Relaxed surfaces of Zn3Al2S6 (C2)

Miller indices refer to the conventional cell with roughly a = 11.9 Å, b = 5.3 Å, c = 7.5 Å, beta = 108.4°. A slab's termination, or an adsorbate's site, needn't be the most stable one. Unless it was free, the lattice is the bulk crystal's, which may come from another functional.

A (20-1) slab (6 Al, 18 S and 9 Zn atoms), relaxed in r2SCAN with the first 13 atoms held:
33
Lattice="5.2923 0 0 2.6461 7.8447 0 0 0 30.0626" pbc="T T F"
Zn 2.664 2.692 12.317
Zn 2.664 7.708 12.358
S 3.998 1.303 13.687
S 6.575 3.931 13.72
S 3.981 6.386 13.676
Al 2.68 5.167 15.01
Zn 5.188 7.8 15.031
Al 5.327 2.589 15.052
S 3.929 3.824 16.342
S 1.335 1.37 16.387
S 6.645 6.453 16.376
Zn 0.018 0.048 17.705
Zn 5.31 5.064 17.745
Zn 2.649 2.602 8.066
S 6.479 4.134 8.238
S 4.081 1.04 8.266
S 3.957 6.535 8.302
Al 2.653 5.328 9.62
Al 5.295 7.669 9.629
Zn 5.265 2.619 9.653
S 3.918 3.976 10.919
S 1.378 1.241 10.978
S 6.554 6.432 11.033
S 3.908 1.324 19.03
S 6.564 3.779 19.143
S 4.024 6.515 19.085
Al 2.649 0.087 20.434
Al 5.299 2.428 20.442
Zn 2.619 5.136 20.409
S 1.311 1.221 21.761
S 3.833 3.622 21.825
S 6.727 6.715 21.796
Zn 5.295 5.154 21.996
